Relaxed structures: amorphous Sb21As6Se40.9Te32.1

A learned potential made each cell by melting and quenching, and set its density. DFT then relaxed only the atoms.

A cell of the glass (As5Sb17Se33Te26), relaxed in r2SCAN-D3:
81
Lattice="13.7818 0 0 0 13.7818 0 0 0 13.7818" pbc="T T T"
As 10.614 4.298 0.274
Sb 1.28 10.363 0.305
Se 3.642 0.044 0.523
Se 8.357 4.985 0.588
Te 8.709 12.183 0.558
Sb 1.066 0.706 0.843
Se 11.623 1.18 1.439
Se 3.58 9.797 1.421
Se 5.412 6.505 1.553
Se 11.755 5.802 1.848
Sb 2.86 7.263 1.881
Se 0.131 8.638 1.858
Se 0.383 12.17 1.902
Sb 4.891 4.006 2.038
Se 7.681 1.67 2.36
Se 2.358 4.269 2.788
Sb 9.837 0.142 3.007
Te 8.244 4.075 2.956
Sb 3.593 12.855 2.975
Se 6.087 12.057 3.172
Te 9.741 8.153 3.587
Se 7.54 7.072 3.77
Te 11.689 11.415 3.868
Sb 13.031 2.775 4.028
Se 4.151 1.199 4.459
Se 2.982 7.626 4.528
Se 0.56 0.652 4.861
Se 10.735 1.935 4.908
Te 9.327 10.539 4.962
Se 5.513 4.58 5.189
Sb 2.943 5.125 5.235
Se 12.919 8.253 5.219
As 5.615 11.054 5.284
Sb 11.531 6.092 5.531
Se 3.241 11.246 5.685
Te 7.664 0.839 5.991
Se 13.447 4.335 6.083
Sb 12.427 13.431 6.356
Te 6.832 8.172 6.521
Sb 3.22 0.009 6.595
Se 8.771 4.447 6.629
Se 0.355 11.45 7.061
Te 5.93 12.907 7.289
Sb 6.471 5.553 7.619
Te 2.665 8.218 7.847
Te 12.554 8.855 7.845
Se 10.951 6.81 7.98
Te 10.436 11.394 8.32
Te 9.073 0.665 8.446
Te 10.123 3.352 8.416
Se 3.677 6.042 8.435
Se 13.305 0.945 8.602
Te 4.413 2.516 8.631
Te 7.427 9.76 8.742
Sb 0.012 12.405 9.53
Se 0.274 5.404 9.714
Se 7.767 6.286 9.989
Te 2.875 12.647 10.047
As 6.16 8.022 10.241
Te 6.705 2.574 10.258
Te 2.116 9.099 10.5
Te 2.662 1.588 10.551
Se 12.573 8.934 10.654
Se 9.998 11.494 10.841
Sb 12.513 3.849 11.09
Se 6.447 12.661 11.095
As 2.06 4.784 11.203
As 10.25 9.102 11.222
Te 9.841 1.373 11.776
Te 5.896 4.693 11.811
Se 10.727 5.586 11.982
Te 3.124 7.161 12.08
Se 0.062 0.394 12.28
Te 6.997 8.843 12.583
Te 5.315 11.003 12.677
Sb 7.372 0.491 12.987
Se 4.098 3.52 13.315
Te 0.548 4.148 13.255
Sb 11.35 13.211 13.27
Sb 12.717 7.272 13.665
Te 10.76 9.336 13.78

A cell of the glass (As5Sb17Se33Te26), relaxed in r2SCAN-D3:
81
Lattice="13.7818 0 0 0 13.7818 0 0 0 13.7818" pbc="T T T"
Sb 9.115 2.093 0.152
Te 12.052 9.636 0.209
Te 6.691 0.001 0.341
Sb 6.511 8.695 0.284
Se 5.131 6.523 0.443
Sb 2.341 13.559 0.396
Te 10.695 7.225 0.735
Se 8.284 11.697 1.071
Sb 10.655 12.591 1.164
Se 4.559 10.053 1.414
Sb 3.165 7.859 1.526
Se 7.543 4.208 1.634
Se 0.549 12.153 1.688
Sb 5.251 2.67 2.227
Te 13.503 2.478 2.4
Se 3.383 4.45 2.52
Te 12.971 8.637 2.616
Se 10.217 1.16 2.656
Te 8.672 8.543 2.914
Se 3.331 0.65 3.022
Te 10.412 4.789 3.693
As 8.018 3.938 3.945
Te 8.048 1.052 3.996
Sb 2.055 2.726 3.984
Te 10.946 10.197 3.974
As 1.225 12.561 3.968
Te 6.829 10.26 4.188
Se 2.55 10.575 4.352
Se 5.38 6.712 4.912
Se 13.001 11.82 5.296
Te 8.659 11.985 5.258
Se 12.231 2.37 5.404
Se 1.887 5.994 5.494
Se 4.73 3.371 5.708
Se 12.846 7.747 5.797
Se 8.945 6.97 6.254
Te 10.932 4.382 6.495
As 4.015 5.577 6.547
Sb 1.217 10.37 6.596
Te 0.528 1.858 6.688
Sb 6.606 8.27 6.666
Se 6.235 0.337 6.912
Sb 10.725 8.724 6.999
Te 10.373 0.015 7.258
Sb 0.12 6.046 7.501
Se 3.99 9.16 7.551
Se 2.055 12.684 7.629
As 4.509 1.93 7.657
Te 7.987 3.903 7.754
Se 8.318 10.497 8.475
Sb 8.066 1.241 8.593
Se 6.41 6.693 8.799
Se 12.397 10.846 8.842
Te 12.559 0.938 8.998
Se 1.046 7.862 9.147
Se 5.896 3.181 9.207
Te 2.195 3.921 9.152
Se 11.041 7.171 9.197
Sb 3.905 11.826 9.21
Te 11.742 3.484 9.538
Sb 4.266 7.818 9.776
Sb 10.141 11.854 9.807
Sb 8.41 8.553 10.383
Sb 12.723 8.773 10.42
Te 1.483 1.412 10.454
Te 4.251 0.458 10.737
Se 2.309 10.74 11.056
Te 3.57 4.779 11.405
Te 5.881 9.732 11.414
Te 7.032 13.302 11.45
Se 8.101 3.161 11.687
As 9.895 4.694 11.715
Se 9.964 10.098 11.8
Te 0.689 12.533 11.863
Se 10.626 0.221 12.751
Se 8.733 6.747 12.895
Te 1.457 5.57 12.988
Se 1.771 8.101 13.101
Se 5.007 2.181 13.524
Se 11.061 3.899 13.629
Te 0.803 2.11 13.69

A cell of the glass (As5Sb17Se33Te26), relaxed in r2SCAN-D3:
81
Lattice="13.7818 0 0 0 13.7818 0 0 0 13.7818" pbc="T T T"
Se 12.69 9.881 0.059
Se 8.166 10.913 0.069
Sb 8.219 13.693 0.085
Te 5.38 3.515 0.742
Te 1.136 2.073 0.893
Te 12.764 6.323 0.947
Te 8.362 3.088 0.958
Se 11.092 2.385 1.128
Sb 5.407 11.209 1.054
Te 10.991 13.601 1.084
Sb 3.522 7.49 1.157
Se 2.591 11.987 1.695
Te 8.713 7.571 1.782
Te 9.658 10.199 2.071
Te 3.386 0.555 2.172
Se 2.635 5.177 2.315
Se 10.72 6.196 2.523
Se 0.843 8.618 2.885
Te 6.296 13.485 3.019
Se 5.864 9.414 3.109
Sb 4.877 3.751 3.63
Sb 12.929 2.788 3.654
Sb 0.925 6.267 4.061
Te 7.636 2.838 4.186
Se 5.831 6.067 4.209
Te 9.769 13.772 4.261
Sb 7.288 11.147 4.373
As 2.057 0.538 4.603
Sb 2.655 9.524 4.551
Te 12.459 0.181 4.714
As 8.064 5.339 4.885
As 10.737 9.105 4.945
Se 1.538 2.845 4.994
Se 11.299 4.061 5.328
Se 2.585 7.248 5.813
Se 8.625 8.342 5.777
Se 0.942 11.02 5.815
Se 4.071 0.321 5.878
Se 12.373 7.594 5.964
Se 11.096 10.899 6.501
Te 8.542 1.034 6.566
Se 6.089 11.559 6.655
Se 7.762 4.813 7.217
Te 5.585 8.069 7.421
Sb 13.221 9.608 7.397
Sb 12.334 3.023 7.457
Se 1.035 0.446 7.562
Sb 3.101 12.655 7.849
Se 4.348 4.383 7.942
Te 0.349 5.169 7.927
Sb 7.773 9.908 7.902
Sb 9.955 5.871 8.157
Se 9.371 12.933 8.291
Sb 2.248 3.35 9.057
Te 12.96 13.469 9.124
Se 10.577 3.575 9.314
Te 1.91 8.387 9.503
Se 4.273 0.278 9.668
As 7.713 13.458 9.936
Te 4.625 8.266 9.967
Te 8.374 7.198 10.089
Se 10.839 10.178 10.304
Sb 5.188 4.958 10.369
Se 7.123 11.173 10.559
Te 1.174 10.651 10.839
Se 6.563 2.725 10.877
Se 12.321 6.825 10.871
Sb 4.574 11.862 11.098
Te 13.271 1.473 11.17
Se 2.863 4.388 11.366
Se 9.438 0.166 11.542
Sb 10.356 8.186 11.866
Te 8.481 3.931 12.029
Te 11.74 11.657 12.283
Te 12.046 4.854 12.479
Se 1.697 7.379 13.037
Se 5.296 13.413 13.019
Se 4.783 9.361 13.07
Te 0.665 13.618 13.141
As 1.322 9.723 13.357
Te 5.67 6.151 13.651

A cell of the glass (As5Sb17Se33Te26), relaxed in r2SCAN-D3:
81
Lattice="13.7818 0 0 0 13.7818 0 0 0 13.7818" pbc="T T T"
Sb 2.569 8.125 0.029
Se 3.506 10.548 0.033
Sb 12.691 6.532 0.21
Te 2.802 4.553 0.391
Te 0.089 12.673 0.48
Te 2.108 0.545 1.097
Sb 5.168 5.1 1.93
Te 10.702 10.835 1.95
Se 6.855 10.611 2.105
Te 1.027 5.868 2.293
Se 12.015 12.994 2.273
Se 5.515 2.572 2.382
Se 12.915 3.405 2.431
Se 4.503 13.168 2.365
Te 7.874 8.301 2.472
Sb 4.253 10.532 2.518
Te 8.019 0.295 2.586
Se 2.367 8.091 2.634
Sb 9.833 2.394 2.721
Se 12.471 9.192 2.722
Te 8.49 5.036 3.484
As 1.015 2.925 3.834
Se 4.177 5.461 4.295
Se 0.068 0.858 4.535
Se 12.157 6.191 4.648
Sb 4.418 2.737 4.767
Te 0.772 11.362 4.872
Te 4.862 13.44 4.945
Se 10.5 1.608 5.052
Te 12.14 8.666 5.237
Se 9.421 11.427 5.318
Se 6.044 8.709 5.413
Sb 8.364 0.043 5.487
Sb 6.709 6.205 5.713
Te 0.694 4.496 6.021
Sb 10.178 4.991 5.96
As 1.644 13.58 6.01
Se 6.625 3.056 6.132
Se 2.283 8.15 6.313
Se 9.003 6.977 6.981
As 1.226 10.134 7.156
Te 2.317 2.811 7.462
Sb 4.513 8.553 7.546
As 9.42 11.178 7.713
Se 4.634 5.831 7.819
Se 3.216 11.321 7.802
Se 5.12 0.305 7.992
Se 0.105 13.35 7.975
Se 7.025 10.952 8.204
Se 9.542 13.522 8.206
Te 11.227 2.261 8.366
Sb 5.382 2.867 8.449
Te 12.299 4.766 8.666
Te 12.875 8.292 9.284
Se 7.701 3.496 9.556
Te 2.603 5.706 9.568
Sb 2.149 13.077 9.57
Sb 6.945 13.117 9.647
As 12.653 10.919 9.735
Se 7.25 7.608 10.015
Te 2.951 8.3 10.445
Se 10.551 5.158 10.507
Sb 12.071 0.758 10.636
Se 0.646 1.767 10.803
Sb 6.328 5.291 10.929
Se 0.887 11.292 11.028
Te 10.976 7.633 11.26
Se 5.032 12.358 11.38
Te 4.066 2.841 11.641
Te 5.548 8.429 11.721
Te 8.704 11.01 11.717
Te 11.424 10.783 12.097
Se 0.039 5.028 12.238
Te 8.097 1.31 12.401
Sb 5.303 0.669 12.9
Se 11.328 1.969 12.86
Sb 0.061 2.585 13.265
Te 8.031 4.964 13.256
Se 0.074 8.726 13.338
Te 8.414 7.73 13.556
Se 8.475 12.812 13.551

A cell of the glass (As5Sb17Se33Te26), relaxed in r2SCAN-D3:
81
Lattice="13.7818 0 0 0 13.7818 0 0 0 13.7818" pbc="T T T"
Te 5.605 10.794 0.073
Te 13.089 2.826 0.334
Te 1.991 3.45 0.27
Te 6.402 6.448 0.854
Se 6.649 1.989 1.107
Sb 4.284 13.645 1.087
Te 13.476 7.463 1.188
Te 10.956 6.187 1.427
Te 3.394 10.01 1.468
Se 2.108 12.242 1.488
Sb 12.054 13.286 1.807
Se 9.889 0.95 2.146
Se 2.589 1.718 2.121
Se 10.789 10.995 2.134
As 11.99 3.945 2.508
Te 4.349 5.716 2.493
Te 8.27 5.177 2.82
Sb 8.374 11.794 2.8
Se 8.271 9.214 3.271
Se 0.138 4.699 3.611
Se 5.378 13.468 3.585
Se 5.988 9.171 3.761
Sb 4.812 2.414 4.159
Sb 0.196 7.528 4.221
Se 0.313 10.318 4.427
Se 12.514 13.467 4.464
Se 11.388 7.77 4.632
Te 6.213 5.967 4.809
Sb 11.564 10.539 5.104
Sb 3.23 12.785 5.129
Se 9.618 4.694 5.161
Se 3.357 9.695 5.372
Sb 10.349 0.797 5.478
Se 2.804 1.589 5.612
Te 8.628 12.326 5.572
Se 6.931 2.164 5.937
Se 4.014 4.651 5.881
Sb 5.795 9.739 6.375
Sb 0.892 4.146 6.499
As 7.719 4.367 6.474
Se 8.547 8.107 6.747
Se 12.253 3.203 6.944
Sb 1.379 9.944 7.122
Se 1.175 12.601 7.286
Te 5.129 12.872 7.259
Te 0.481 6.83 7.36
Sb 11.275 7.491 7.44
Se 5.268 7.408 7.609
Se 11.893 10.008 7.752
Se 11.007 13.733 7.838
Sb 4.298 2.888 7.98
As 12.946 1.331 8.271
As 7.38 7.583 8.744
Se 1.87 3.391 8.88
Sb 3.024 12.601 9.149
Se 3.117 10.045 9.312
Se 10.157 4.211 9.423
Se 6.798 9.852 9.574
Te 7.994 1.438 9.924
Se 5.187 4.555 9.866
Sb 3.164 6.173 9.896
Te 9.074 10.809 10.217
Se 12.303 1.858 10.57
Te 11.812 7.642 10.62
Te 12.373 4.899 10.658
As 8.372 3.832 11.083
Te 6.189 13.511 11.252
Te 0.199 0.158 11.527
Te 0.92 9.971 11.51
Te 9.219 7.233 11.595
Te 4.647 7.829 11.735
Te 3.987 1.299 11.794
Se 1.434 5.66 11.857
Te 11.685 12.506 12.227
Se 8.742 10.947 12.704
Te 5.54 3.384 13.082
Se 9.675 3.427 13.09
Sb 2.176 7.993 13.076
Sb 8.797 1.052 13.535
Se 9.224 8.647 13.62
Te 12.744 10.106 13.583

A cell of the glass (As5Sb17Se33Te26), relaxed in r2SCAN-D3:
81
Lattice="13.7818 0 0 0 13.7818 0 0 0 13.7818" pbc="T T T"
Te 3.608 12.173 0.035
Se 6.27 1.567 0.137
Se 12.438 2.181 0.154
Se 11.14 10.946 0.354
Te 0.996 13.231 0.403
Te 6.922 11.518 0.711
Se 3.114 3.558 0.83
As 7.26 8.266 0.801
Se 1.734 9.14 0.93
Sb 10.453 0.673 1.064
Se 0.084 5.503 1.117
Te 6.833 5.637 1.176
Sb 3.743 7.52 1.477
Sb 11.327 4.193 1.644
Sb 4.443 1.544 1.995
Se 9.119 2.64 1.966
Te 10.571 8.386 2.147
As 1.192 3.772 2.358
Te 7.423 13.412 2.703
Te 1.418 10.744 2.931
Te 9.4 6.075 3.206
Te 5.186 9.038 3.407
Se 5.546 3.139 3.695
Te 12.11 12.809 3.674
Se 2.175 5.202 4.031
Se 12.295 3.152 4.216
Te 1.874 1.172 4.487
Se 7.165 11.988 4.808
Te 1.963 8.838 4.867
Te 5.9 6.841 4.991
Se 13.348 8.029 5.088
Sb 4.145 13.176 5.106
Se 10.701 0.358 5.254
Sb 3.512 3.313 5.34
As 12.687 5.064 5.391
Se 10.161 9.975 5.45
Se 0.008 12.144 5.468
Te 10.254 6.022 5.876
Te 8.266 2.301 5.993
Sb 9.252 12.228 6.525
Sb 12.458 10.046 6.618
Se 3.291 11.23 6.57
Se 4.747 0.842 7.145
Te 6.616 4.175 7.234
Te 5.133 7.988 7.368
Se 1.036 2.98 7.759
Se 8.634 0.78 7.959
As 13.088 4.512 8.209
Se 1.534 6.5 8.209
Sb 13.253 0.942 8.296
Se 11.3 2.735 8.301
Se 7.454 11.187 8.278
Te 7.59 8.648 8.434
Se 11.143 12.02 8.627
Te 11.517 7.757 8.711
Sb 4.678 12.363 8.693
Se 0.866 10.027 8.912
Te 8.35 5.067 9.199
As 0.25 7.908 9.727
Sb 3.552 6.043 9.947
Te 10.488 10.009 10.031
Te 2.288 13.238 9.987
Se 4.568 9.958 10.148
Se 3.21 3.529 10.464
Se 6.201 13.495 10.671
Se 12.924 4.931 10.841
Se 13.438 1.183 10.894
Sb 2.304 10.605 11.113
Sb 11.42 2.79 11.235
Te 7.403 3.466 11.259
Sb 4.369 0.685 12.174
Sb 1.318 3.972 12.289
Te 2.123 6.697 12.323
Se 8.484 8.278 12.435
Se 9.377 0.426 12.488
Te 5.698 5.21 12.466
Sb 9.049 11.632 12.574
Te 12.966 11.895 12.563
Sb 10.894 7.605 13.221
Se 10.08 5.164 13.29
Se 5.205 8.61 13.355
